Relaxed structures: P63/mmc WS2(0001) on P-43m Cu3NbS4(110)

10 cells of WS2(0001) on 2 of Cu3NbS4(110), with [1-100] along [001]; the film is strained by −0.7% and −2.7% in the plane and +1.3% along its normal. The learned potential PET-MAD placed the film on the substrate, for up to three pairs of terminations. DFT then relaxed up to 6 Å on each side of the interface, with the rest of the substrate held and the rest of the film rigid, and the same atoms of each slab alone.

The interface (30 Cu, 10 Nb, 120 S and 40 W atoms), relaxed in r2SCAN+rVV10:
200
Lattice="5.4478 0 0 0 15.4086 0 0 0 57.6" pbc="T T F"
S 4.175 4.192 7.046
S 4.175 11.896 7.046
Cu 2.966 5.982 7.486
Cu 2.966 13.686 7.486
S 1.358 2.036 8.936
Nb 2.737 3.847 8.868
S 1.358 9.74 8.936
Nb 2.737 11.551 8.868
Cu 0.012 3.937 8.971
S 1.399 5.806 9.043
Cu 0.012 11.641 8.971
S 1.399 13.51 9.043
Cu 2.665 1.929 10.839
S 4.035 3.815 10.788
Cu 2.665 9.633 10.839
S 4.035 11.519 10.788
S 4.059 0.001 10.906
Cu 2.767 5.737 10.895
S 4.059 7.705 10.906
Cu 2.767 13.441 10.895
Cu 0 0 12.788
Nb 2.724 0 12.788
S 1.389 1.887 12.788
S 1.389 5.817 12.788
Cu 0 7.704 12.788
Nb 2.724 7.704 12.788
S 1.389 9.592 12.788
S 1.389 13.521 12.788
S 4.059 0 14.675
Cu 2.724 1.926 14.714
Cu 2.724 5.778 14.714
S 4.059 7.704 14.675
Cu 2.724 9.63 14.714
Cu 2.724 13.482 14.714
S 4.059 3.852 14.753
S 4.059 11.556 14.753
S 1.389 1.965 16.64
Cu 0 3.852 16.64
Nb 2.724 3.852 16.64
S 1.389 5.74 16.64
S 1.389 9.669 16.64
Cu 0 11.556 16.64
Nb 2.724 11.556 16.64
S 1.389 13.444 16.64
S 4.059 3.852 18.528
S 4.059 11.556 18.528
S 4.059 0 18.605
Cu 2.724 1.926 18.566
Cu 2.724 5.778 18.566
S 4.059 7.704 18.605
Cu 2.724 9.63 18.566
Cu 2.724 13.482 18.566
Cu 0 0 20.492
Nb 2.724 0 20.492
S 1.389 1.887 20.492
S 1.389 5.817 20.492
Cu 0 7.704 20.492
Nb 2.724 7.704 20.492
S 1.389 9.592 20.492
S 1.389 13.521 20.492
Cu 2.779 9.676 22.297
S 4.052 0.038 22.388
Cu 2.713 1.994 22.398
S 4.06 3.922 22.429
S 4.085 7.733 22.365
S 4.073 11.619 22.374
Cu 2.745 5.823 22.46
Cu 2.738 13.523 22.508
S 1.376 9.627 24.121
Cu 0.089 3.992 24.216
Cu 0.066 11.523 24.192
S 1.403 2.081 24.291
Nb 2.776 11.41 24.289
Nb 2.8 3.885 24.382
S 1.525 5.85 24.474
S 1.516 13.368 24.588
S 4.276 4.01 26.129
S 4.207 11.201 26.051
Cu 2.84 5.758 26.391
Cu 2.737 12.874 26.48
S 2.875 6.568 28.577
S 0.152 8.165 28.601
S 2.88 9.718 28.625
S 2.869 0.473 28.722
S 0.153 1.993 28.72
S 2.86 3.494 28.735
S 0.172 5.045 28.685
S 0.186 11.272 28.673
S 2.865 12.847 28.689
S 0.156 14.354 28.699
W 4.695 6.62 30.199
W 1.967 8.159 30.181
W 4.694 9.706 30.202
W 1.976 11.242 30.24
W 4.678 0.461 30.304
W 1.953 1.995 30.324
W 4.681 3.54 30.288
W 1.966 5.073 30.26
W 4.699 12.792 30.259
W 1.951 14.344 30.303
S 0.151 5.116 31.835
S 2.891 6.646 31.782
S 0.168 8.163 31.773
S 2.888 9.679 31.789
S 0.162 11.222 31.819
S 2.883 12.767 31.84
S 2.874 0.455 31.898
S 0.136 2.008 31.892
S 2.872 3.562 31.881
S 0.141 14.312 31.876
S 4.683 0.462 34.97
S 1.959 2.003 34.97
S 4.683 3.544 34.97
S 1.959 5.085 34.97
S 4.683 6.626 34.97
S 1.959 8.167 34.97
S 4.683 9.707 34.97
S 1.959 11.248 34.97
S 4.683 12.789 34.97
S 1.959 14.33 34.97
W 2.871 0.463 36.55
W 0.147 2.004 36.55
W 2.871 3.545 36.55
W 0.147 5.085 36.55
W 2.871 6.626 36.55
W 0.147 8.167 36.55
W 2.871 9.708 36.55
W 0.147 11.249 36.55
W 2.871 12.79 36.55
W 0.147 14.331 36.55
S 4.683 0.463 38.13
S 1.959 2.004 38.13
S 4.683 3.545 38.13
S 1.959 5.085 38.13
S 4.683 6.626 38.13
S 1.959 8.167 38.13
S 4.683 9.708 38.13
S 1.959 11.249 38.13
S 4.683 12.79 38.13
S 1.959 14.331 38.13
S 2.867 0.465 41.261
S 0.143 2.006 41.261
S 2.867 3.547 41.261
S 0.143 5.088 41.261
S 2.867 6.629 41.261
S 0.143 8.17 41.261
S 2.867 9.71 41.261
S 0.143 11.251 41.261
S 2.867 12.792 41.261
S 0.143 14.333 41.261
W 4.678 0.465 42.84
W 1.954 2.006 42.84
W 4.678 3.546 42.84
W 1.954 5.087 42.84
W 4.678 6.628 42.84
W 1.954 8.169 42.84
W 4.678 9.71 42.84
W 1.954 11.251 42.84
W 4.678 12.792 42.84
W 1.954 14.332 42.84
S 2.867 0.465 44.419
S 0.143 2.006 44.419
S 2.867 3.546 44.419
S 0.143 5.087 44.419
S 2.867 6.628 44.419
S 0.143 8.169 44.419
S 2.867 9.71 44.419
S 0.143 11.251 44.419
S 2.867 12.791 44.419
S 0.143 14.332 44.419
S 4.674 0.459 47.477
S 1.951 2 47.477
S 4.674 3.541 47.477
S 1.951 5.081 47.477
S 4.674 6.622 47.477
S 1.951 8.163 47.477
S 4.674 9.704 47.477
S 1.951 11.245 47.477
S 4.674 12.786 47.477
S 1.951 14.326 47.477
W 2.863 0.458 49.056
W 0.139 1.999 49.056
W 2.863 3.54 49.056
W 0.139 5.081 49.056
W 2.863 6.622 49.056
W 0.139 8.162 49.056
W 2.863 9.703 49.056
W 0.139 11.244 49.056
W 2.863 12.785 49.056
W 0.139 14.326 49.056
S 4.677 0.459 50.635
S 1.953 1.999 50.635
S 4.677 3.54 50.635
S 1.953 5.081 50.635
S 4.677 6.622 50.635
S 1.953 8.163 50.635
S 4.677 9.704 50.635
S 1.953 11.245 50.635
S 4.677 12.785 50.635
S 1.953 14.326 50.635

The strained slab of P63/mmc WS2(0001) alone (80 S and 40 W atoms), relaxed in r2SCAN+rVV10:
120
Lattice="5.4478 0 0 0 15.4086 0 0 0 35.84" pbc="T T F"
S 2.886 0.448 6.981
S 0.162 1.989 6.981
S 2.886 3.53 6.981
S 0.162 5.071 6.981
S 2.886 6.612 6.981
S 0.162 8.153 6.981
S 2.886 9.694 6.981
S 0.162 11.235 6.981
S 2.885 12.775 6.981
S 0.162 14.317 6.981
W 4.696 0.448 8.56
W 1.973 1.988 8.56
W 4.697 3.529 8.56
W 1.973 5.07 8.56
W 4.697 6.611 8.56
W 1.973 8.152 8.56
W 4.697 9.693 8.56
W 1.973 11.234 8.56
W 4.696 12.775 8.56
W 1.972 14.316 8.56
S 2.886 0.449 10.139
S 0.162 1.989 10.14
S 2.886 3.531 10.139
S 0.162 5.072 10.139
S 2.886 6.612 10.139
S 0.162 8.153 10.139
S 2.886 9.694 10.139
S 0.162 11.235 10.139
S 2.885 12.776 10.139
S 0.162 14.317 10.139
S 4.692 0.444 13.195
S 1.968 1.985 13.195
S 4.692 3.526 13.195
S 1.968 5.067 13.195
S 4.692 6.608 13.195
S 1.968 8.149 13.195
S 4.692 9.69 13.195
S 1.968 11.23 13.195
S 4.692 12.771 13.195
S 1.968 14.312 13.195
W 2.88 0.445 14.774
W 0.157 1.986 14.774
W 2.88 3.527 14.774
W 0.157 5.067 14.774
W 2.88 6.608 14.774
W 0.157 8.149 14.774
W 2.88 9.69 14.774
W 0.157 11.231 14.774
W 2.88 12.772 14.774
W 0.157 14.313 14.774
S 4.692 0.445 16.354
S 1.968 1.986 16.354
S 4.692 3.527 16.354
S 1.968 5.068 16.354
S 4.692 6.609 16.354
S 1.968 8.149 16.354
S 4.692 9.69 16.354
S 1.968 11.231 16.354
S 4.692 12.772 16.354
S 1.968 14.313 16.354
S 2.876 0.447 19.485
S 0.152 1.988 19.485
S 2.876 3.529 19.485
S 0.152 5.07 19.485
S 2.876 6.611 19.485
S 0.152 8.152 19.485
S 2.876 9.693 19.485
S 0.152 11.233 19.485
S 2.876 12.774 19.485
S 0.152 14.315 19.485
W 4.687 0.447 21.064
W 1.963 1.988 21.064
W 4.687 3.529 21.064
W 1.963 5.069 21.064
W 4.687 6.61 21.064
W 1.963 8.151 21.064
W 4.687 9.692 21.064
W 1.963 11.233 21.064
W 4.687 12.774 21.064
W 1.963 14.315 21.064
S 2.876 0.447 22.643
S 0.152 1.988 22.643
S 2.876 3.529 22.643
S 0.152 5.069 22.643
S 2.876 6.61 22.643
S 0.152 8.151 22.643
S 2.876 9.692 22.643
S 0.152 11.233 22.643
S 2.876 12.774 22.643
S 0.152 14.315 22.643
S 4.684 0.441 25.701
S 1.96 1.982 25.701
S 4.684 3.523 25.701
S 1.96 5.064 25.701
S 4.684 6.604 25.701
S 1.96 8.145 25.701
S 4.684 9.686 25.701
S 1.96 11.227 25.701
S 4.684 12.768 25.701
S 1.96 14.309 25.701
W 2.872 0.44 27.28
W 0.148 1.981 27.28
W 2.872 3.522 27.28
W 0.148 5.063 27.28
W 2.872 6.604 27.28
W 0.148 8.145 27.28
W 2.872 9.685 27.28
W 0.148 11.226 27.28
W 2.872 12.767 27.28
W 0.148 14.308 27.28
S 4.686 0.441 28.859
S 1.962 1.981 28.859
S 4.686 3.522 28.859
S 1.962 5.063 28.859
S 4.686 6.604 28.859
S 1.962 8.145 28.859
S 4.686 9.686 28.859
S 1.962 11.227 28.859
S 4.686 12.768 28.859
S 1.962 14.308 28.859
